Relaxed crystal structures

CaLa2ZrO6 (R3), relaxed in r2SCAN:
{"group": "R3", "cell": {"a": 5.931, "c": 14.763}, "sites": [["La", "3a", 0, 0, 0.285], ["La", "3a", 0, 0, 0.7864], ["Zr", "3a", 0, 0, 0.0121], ["Ca", "3a", 0, 0, 0.5153], ["O", "9b", 0.0613, 0.3344, 0.0784], ["O", "9b", 0.9697, 0.7108, 0.9172]]}

CaLa2ZrO6 (R3), relaxed in r2SCAN:
{"group": "R3", "cell": {"a": 5.928, "c": 15.191}, "sites": [["La", "3a", 0, 0, 0.362], ["La", "3a", 0, 0, 0.6272], ["Zr", "3a", 0, 0, 0.141], ["Ca", "3a", 0, 0, 0.8505], ["O", "9b", 0.2708, -0.0057, 0.2351], ["O", "9b", 0.6678, 0.9482, 0.7427]]}
